Relaxed structures from a DFT study of N on O's site in a stack of monoclinic HfO2(010) between Mo(110) electrodes with 5.6 more O per nm²

They can include metastable forms and reference structures, such as a clean host or a free molecule. Learned potentials proposed many of the starting structures, and made any amorphous part.

A periodic cell (Hf56Mo75NO123), relaxed in r2SCAN:
255
Lattice="10.59 0 0 -1.6816 10.0883 0 -0.1836 -0.7258 30.254" pbc="T T T"
Mo 7.821 5.611 0.022
Mo 7.511 0.466 0.109
Mo 4.926 2.455 0.059
Mo 7.589 3.05 0.091
Mo -0.257 3.794 0.123
Mo -0.116 6.418 0.079
Mo 8.072 8.311 0.06
Mo 0.147 9.082 0.124
Mo 3.683 3.402 2.144
Mo 3.937 6.091 2.125
Mo 4.163 8.75 2.121
Mo 0.709 0.015 2.159
Mo 3.421 0.687 2.184
Mo 6.112 1.354 2.151
Mo 0.953 2.689 2.182
Mo 1.232 5.412 2.222
Mo 6.605 6.753 2.214
Mo -1.239 7.382 2.225
Mo 1.464 8.065 2.214
Mo 6.926 9.466 2.165
Mo 8.896 2.062 2.254
Mo 6.386 4.072 2.253
Mo 9.072 4.737 2.26
Mo 7.348 0.355 4.385
Mo 10.045 1.034 4.422
Mo 2.172 1.693 4.389
Mo 4.886 2.378 4.384
Mo 7.59 3.055 4.406
Mo -0.266 3.728 4.443
Mo 2.455 4.416 4.38
Mo 5.134 5.067 4.401
Mo 7.872 5.739 4.437
Mo 2.712 7.091 4.409
Mo 5.42 7.748 4.395
Mo 8.139 8.439 4.433
Mo 0.233 9.078 4.419
Mo 2.964 9.765 4.386
Mo -0.011 6.402 4.462
Mo 6.122 1.335 6.532
Mo 3.357 0.653 6.573
Mo 8.828 2.046 6.649
Mo 0.976 2.745 6.587
Mo 3.632 3.406 6.596
Mo 6.357 4.07 6.599
Mo 6.624 6.749 6.627
Mo 4.168 8.761 6.64
Mo 6.881 9.414 6.643
Mo 0.682 0.009 6.676
Mo 9.076 4.709 6.663
Mo 1.205 5.428 6.671
Mo 3.922 6.075 6.672
Mo -1.272 7.376 6.673
Mo 1.476 8.13 6.665
Mo 4.826 2.23 8.507
Mo 10.084 1.2 8.67
Mo 0.124 9.097 8.731
Mo 7.248 0.374 8.787
Mo 7.873 5.693 8.765
Mo 0.069 6.433 8.827
Mo 2.783 7.092 8.826
Mo 5.448 7.677 8.842
Mo 3.095 9.758 8.826
Mo 2.232 1.638 8.863
Mo 7.421 2.909 8.898
Mo -0.136 3.806 8.92
Mo 2.387 4.191 8.902
Mo 5.332 4.912 8.961
Mo 7.989 8.467 8.968
O 8.965 0.201 10.042
O 3.495 5.412 10.058
N 5.508 3.109 10.15
O 9.43 5.448 10.169
O 2.482 0.12 10.465
O 4.059 7.761 10.502
O 0.029 2.341 10.574
O 2.709 2.787 10.602
O 6.695 5.396 10.634
O 1.301 7.161 10.593
O 6.723 7.921 10.57
O -1.175 8.288 10.562
O 6.015 0.25 10.783
O 8.07 2.944 10.784
Hf 4.164 1.321 11.306
Hf 8.15 6.609 11.53
Hf 9.074 1.496 11.688
Hf 2.872 6.489 11.711
Hf 6.506 3.743 11.917
Hf 0.328 8.717 11.932
Hf 5.359 8.788 11.901
Hf 1.213 3.413 11.972
O 2.103 9.754 12.544
O 8.798 -0.272 12.642
O 2.75 4.713 12.604
O 8.114 4.885 12.725
O 5.059 2.355 12.913
O -1.114 7.384 13.016
O 4.156 7.427 13.038
O -0.261 2.315 13.094
O 6.798 7.367 13.093
O 2.378 2.251 13.163
O 7.692 2.328 13.158
O 1.531 7.391 13.162
O 1.009 -0.233 13.331
O 0.215 4.77 13.339
O 5.429 4.828 13.351
O 6.335 -0.258 13.529
Hf 3.787 3.684 14.082
Hf 9.081 3.775 14.113
Hf 8.184 8.766 14.072
Hf 2.917 8.81 14.18
Hf 0.216 6.476 14.545
Hf 5.529 6.497 14.541
Hf 1.078 1.421 14.602
Hf 6.374 1.482 14.575
O 9.897 0.393 15.207
O 4.574 0.459 15.212
O 3.757 5.444 15.177
O 9.108 5.441 15.262
O 2.499 2.838 15.626
O 5.138 2.874 15.641
O 7.796 2.866 15.628
O 1.644 7.889 15.638
O 6.943 7.901 15.599
O -0.145 2.832 15.687
O -1.006 7.892 15.658
O 4.292 7.883 15.677
O 1.132 5.434 16.041
O 6.427 5.447 16.029
O 1.96 0.377 16.074
O 7.237 0.427 16.083
Hf 3.694 1.464 16.738
Hf 9.003 1.457 16.71
Hf 2.87 6.477 16.699
Hf 8.157 6.515 16.71
Hf 6.421 3.718 17.147
Hf 5.571 8.757 17.149
Hf 1.12 3.706 17.152
Hf 0.274 8.725 17.158
O 3.699 -0.294 17.815
O 8.997 -0.29 17.805
O 2.867 4.747 17.804
O 8.144 4.769 17.813
O -0.316 2.311 18.198
O 4.985 2.321 18.18
O -1.158 7.359 18.19
O 4.136 7.359 18.192
O 2.33 2.314 18.284
O 7.627 2.32 18.272
O 1.491 7.345 18.28
O 6.782 7.361 18.263
O 5.498 4.756 18.649
O 1.052 -0.301 18.664
O 6.344 -0.303 18.662
O 0.206 4.75 18.651
Hf 3.756 3.709 19.316
Hf 9.045 3.707 19.303
Hf 2.907 8.738 19.307
Hf 8.205 8.749 19.307
Hf 1.036 1.437 19.744
Hf 6.34 1.44 19.74
Hf 5.485 6.496 19.736
Hf 0.2 6.481 19.751
O 4.587 0.389 20.407
O 9.88 0.392 20.404
O 3.739 5.443 20.402
O 9.035 5.445 20.396
O 2.466 2.823 20.796
O 7.756 2.832 20.776
O 1.618 7.879 20.791
O 6.907 7.884 20.777
O -0.189 2.831 20.859
O 5.109 2.827 20.852
O -1.031 7.873 20.867
O 4.26 7.868 20.885
O 7.23 0.39 21.245
O 1.096 5.429 21.246
O 6.38 5.442 21.233
O 1.932 0.39 21.259
Hf 3.674 1.423 21.898
Hf 8.97 1.443 21.896
Hf 2.827 6.485 21.914
Hf 8.117 6.492 21.889
Hf 1.094 3.672 22.335
Hf 6.38 3.701 22.318
Hf 0.251 8.731 22.341
Hf 5.529 8.74 22.349
O 3.66 -0.297 23.04
O 8.957 -0.29 23.018
O 2.828 4.738 22.997
O 8.117 4.749 22.966
O -0.331 2.278 23.374
O 4.945 2.294 23.364
O 7.594 2.303 23.419
O 1.452 7.34 23.434
O 6.74 7.344 23.436
O -1.195 7.355 23.385
O 4.088 7.351 23.428
O 2.305 2.292 23.482
O 6.274 -0.3 23.822
O 0.174 4.734 23.806
O 5.46 4.732 23.824
O 1.042 -0.312 23.86
Hf 3.715 3.679 24.481
Hf 9.015 3.697 24.454
Hf 2.882 8.76 24.536
Hf 8.194 8.751 24.476
Hf 6.281 1.45 24.905
Hf 0.174 6.444 24.905
Hf 5.465 6.453 24.933
Hf 1.039 1.398 24.984
O 3.739 5.36 25.634
O 9.017 5.423 25.577
O 9.958 0.317 25.691
O 4.613 0.362 25.732
O 7.686 2.871 25.891
O 1.6 7.804 25.925
O 6.932 7.867 25.915
O -0.264 2.807 25.973
O 5.08 2.82 26.007
O 2.383 2.872 25.999
O -1.02 7.85 26.091
O 4.251 7.771 26.181
O 7.295 0.331 26.262
O 1.038 5.402 26.426
O 6.402 5.465 26.413
O 2.084 0.355 26.481
Hf 8.876 1.51 27.035
Hf 2.781 6.354 27.126
Hf 8.154 6.493 27.126
Hf 3.678 1.657 27.151
Hf 0.293 8.648 27.441
Hf 5.675 8.753 27.378
Hf 6.411 3.73 27.516
Hf 0.872 3.602 27.568
O 8.063 4.825 28.242
O 7.377 2.172 28.322
O 8.689 -0.101 28.394
O -0.48 2.26 28.473
O 2.146 2.328 28.516
O 4.711 3.034 28.499
O 2.113 4.929 28.545
O 6.778 7.364 28.485
O 1.952 7.773 28.454
O -0.912 7.187 28.652
O 3.891 0.45 28.842
O 4.187 6.037 28.837
O 1.06 -0.296 28.936
O 4.464 8.769 29.027
Mo 9.884 0.325 30.1
Mo 2.097 0.982 30.2
Mo 2.139 3.635 30.24
Mo 4.97 4.428 30.172
Mo 2.432 6.322 30.173
Mo 5.354 7.046 30.183
Mo 2.628 8.966 30.195

A periodic cell (Hf56Mo75NO123), relaxed in r2SCAN:
255
Lattice="10.59 0 0 -1.6816 10.0883 0 -0.1836 -0.7258 30.254" pbc="T T T"
Mo 7.82 5.643 0.016
Mo 7.535 0.506 0.107
Mo 4.948 2.496 0.062
Mo 7.607 3.097 0.095
Mo -0.232 3.846 0.129
Mo -0.101 6.469 0.073
Mo 8.088 8.374 0.072
Mo 0.159 9.125 0.124
Mo 3.712 3.457 2.144
Mo 3.954 6.145 2.132
Mo 4.192 8.812 2.127
Mo 0.731 0.07 2.164
Mo 3.445 0.739 2.183
Mo 6.135 1.406 2.164
Mo 8.916 2.114 2.247
Mo 0.982 2.737 2.188
Mo 1.258 5.471 2.222
Mo 6.627 6.806 2.214
Mo -1.218 7.444 2.231
Mo 1.484 8.125 2.208
Mo 6.949 9.52 2.164
Mo 6.405 4.126 2.259
Mo 9.095 4.795 2.251
Mo 7.363 0.432 4.404
Mo 10.071 1.098 4.429
Mo 2.206 1.778 4.389
Mo 4.908 2.441 4.39
Mo 7.618 3.125 4.407
Mo -0.251 3.792 4.432
Mo 2.48 4.481 4.383
Mo 5.154 5.131 4.407
Mo 7.881 5.803 4.444
Mo 0.019 6.474 4.443
Mo 2.747 7.171 4.4
Mo 5.438 7.833 4.409
Mo 8.161 8.502 4.428
Mo 0.27 9.162 4.435
Mo 2.975 9.837 4.394
Mo 0.703 0.085 6.642
Mo 3.458 0.798 6.628
Mo 6.133 1.414 6.558
Mo 8.843 2.109 6.627
Mo 1.017 2.836 6.569
Mo 3.68 3.484 6.642
Mo 6.35 4.124 6.595
Mo 9.129 4.804 6.639
Mo 1.222 5.513 6.644
Mo 6.653 6.824 6.612
Mo 3.936 6.169 6.657
Mo -1.246 7.464 6.672
Mo 1.5 8.196 6.652
Mo 4.206 8.851 6.662
Mo 6.912 9.492 6.652
Mo 10.13 1.323 8.666
Mo 7.457 2.977 8.735
Mo 7.878 5.704 8.74
Mo 0.275 9.187 8.699
Mo 4.63 -0.128 8.806
Mo 2.118 1.754 8.821
Mo 4.804 2.468 8.848
Mo 5.311 5.166 8.847
Mo 7.277 0.46 8.868
Mo -0.176 3.931 8.901
Mo 2.433 4.345 8.882
Mo 0.136 6.531 8.931
Mo 2.788 7.148 8.866
Mo 5.483 7.809 8.853
Mo 8.032 8.477 8.905
O 9.287 0.12 9.974
O 3.6 5.532 10.045
N 3.208 2.966 10.171
O 9.412 5.478 10.186
O -0.892 8.302 10.256
O 1.635 9.568 10.377
O -0.406 2.649 10.51
O 4.087 7.911 10.53
O 6.543 5.314 10.615
O 1.347 6.98 10.625
O 6.842 7.889 10.585
O 7.728 2.902 10.695
O 7.005 0.359 10.96
O 1.635 1.209 11.023
Hf 3.629 1.292 11.488
Hf 8.825 1.393 11.571
Hf 8.077 6.451 11.553
Hf 1.167 3.18 11.777
Hf 2.911 6.419 11.757
Hf 6.383 3.684 11.941
Hf 0.358 8.674 11.915
Hf 5.482 8.72 11.984
O 2.672 4.616 12.527
O 7.985 4.778 12.711
O 7.196 9.761 12.708
O 3.593 -0.303 12.803
O 4.974 2.332 12.842
O -1.133 7.318 12.868
O -0.326 2.169 13.012
O 7.607 2.297 13.146
O 1.509 7.327 13.143
O 6.785 7.284 13.118
O 4.131 7.372 13.095
O 2.402 2.212 13.168
O 0.151 4.65 13.296
O 5.336 4.819 13.336
O -0.666 9.719 13.398
O 6.286 -0.313 13.533
Hf 9.071 3.647 14.069
Hf 3.722 3.66 14.07
Hf 8.212 8.692 14.083
Hf 2.889 8.746 14.215
Hf 0.189 6.341 14.487
Hf 1.033 1.348 14.554
Hf 6.333 1.416 14.581
Hf 5.486 6.454 14.574
O 9.903 0.308 15.242
O 3.698 5.406 15.18
O 9.052 5.364 15.191
O 4.6 0.385 15.289
O 2.451 2.789 15.619
O 5.096 2.833 15.617
O 7.763 2.793 15.622
O -1.007 7.781 15.621
O 1.628 7.828 15.648
O 6.926 7.839 15.615
O -0.188 2.771 15.652
O 4.277 7.821 15.718
O 1.091 5.373 16.021
O 6.394 5.382 16.03
O 1.941 0.328 16.055
O 7.238 0.361 16.066
Hf 3.655 1.421 16.731
Hf 8.98 1.399 16.699
Hf 2.834 6.435 16.715
Hf 8.145 6.443 16.683
Hf 1.086 3.645 17.133
Hf 6.393 3.656 17.135
Hf 0.249 8.673 17.131
Hf 5.557 8.706 17.161
O 3.653 -0.335 17.828
O 8.965 -0.33 17.824
O 2.827 4.698 17.802
O 8.127 4.708 17.792
O -0.339 2.27 18.183
O 4.957 2.28 18.173
O -1.184 7.316 18.168
O 4.107 7.314 18.212
O 2.301 2.272 18.285
O 7.604 2.271 18.273
O 1.464 7.3 18.278
O 6.766 7.306 18.265
O 0.181 4.707 18.641
O 5.478 4.711 18.646
O 1.025 -0.346 18.651
O 6.314 -0.339 18.658
Hf 3.733 3.673 19.308
Hf 9.025 3.667 19.292
Hf 2.88 8.708 19.303
Hf 8.188 8.704 19.298
Hf 1.016 1.391 19.737
Hf 6.319 1.403 19.738
Hf 0.177 6.438 19.741
Hf 5.465 6.455 19.733
O 4.571 0.356 20.413
O 9.866 0.353 20.407
O 3.718 5.406 20.401
O 9.009 5.411 20.384
O 2.449 2.793 20.797
O 7.74 2.803 20.777
O 1.599 7.849 20.79
O 6.89 7.854 20.779
O -0.203 2.795 20.855
O 5.093 2.795 20.852
O -1.044 7.835 20.863
O 4.245 7.834 20.892
O 7.219 0.362 21.244
O 1.079 5.4 21.242
O 6.365 5.413 21.237
O 1.921 0.359 21.254
Hf 3.662 1.402 21.896
Hf 8.96 1.419 21.892
Hf 2.814 6.463 21.91
Hf 8.104 6.467 21.885
Hf 1.082 3.646 22.329
Hf 6.369 3.674 22.315
Hf 0.239 8.704 22.337
Hf 5.518 8.714 22.345
O 3.649 -0.316 23.04
O 8.946 -0.309 23.019
O 2.817 4.718 22.995
O 8.109 4.727 22.965
O -0.341 2.263 23.378
O 4.934 2.279 23.367
O 7.587 2.283 23.421
O -1.205 7.341 23.384
O 1.444 7.32 23.433
O 4.077 7.336 23.432
O 6.733 7.324 23.438
O 2.297 2.274 23.483
O 6.271 -0.315 23.825
O 0.171 4.717 23.809
O 5.456 4.717 23.829
O 1.038 -0.324 23.862
Hf 3.707 3.672 24.478
Hf 9.01 3.687 24.452
Hf 8.19 8.744 24.473
Hf 2.876 8.755 24.532
Hf 6.277 1.44 24.906
Hf 0.168 6.431 24.903
Hf 5.459 6.443 24.93
Hf 1.035 1.39 24.987
O 3.733 5.356 25.635
O 9.01 5.419 25.576
O 9.955 0.312 25.694
O 4.61 0.358 25.735
O 7.684 2.868 25.893
O 1.597 7.8 25.923
O 6.93 7.867 25.916
O -0.264 2.804 25.989
O 5.082 2.817 26.012
O 2.381 2.873 25.998
O -1.019 7.845 26.093
O 4.253 7.769 26.187
O 7.296 0.334 26.27
O 1.033 5.403 26.433
O 6.4 5.473 26.421
O 2.09 0.36 26.483
Hf 8.878 1.512 27.038
Hf 3.68 1.668 27.149
Hf 2.782 6.365 27.121
Hf 8.154 6.501 27.122
Hf 0.298 8.651 27.438
Hf 5.678 8.754 27.379
Hf 6.416 3.736 27.514
Hf 0.867 3.614 27.582
O 8.07 4.84 28.242
O 7.39 2.187 28.33
O 8.691 -0.091 28.401
O 1.971 7.804 28.449
O -0.472 2.239 28.5
O 2.159 2.354 28.523
O 4.717 3.064 28.503
O 2.123 4.952 28.548
O 6.792 7.383 28.496
O -0.899 7.211 28.661
O 4.197 6.071 28.837
O 1.086 -0.266 28.928
O 3.913 0.489 28.855
O 4.479 8.803 29.036
Mo 9.906 0.39 30.08
Mo 2.112 1.016 30.203
Mo 2.158 3.674 30.241
Mo 4.998 4.47 30.17
Mo 2.459 6.358 30.169
Mo 5.357 7.083 30.187
Mo 2.647 9.007 30.195
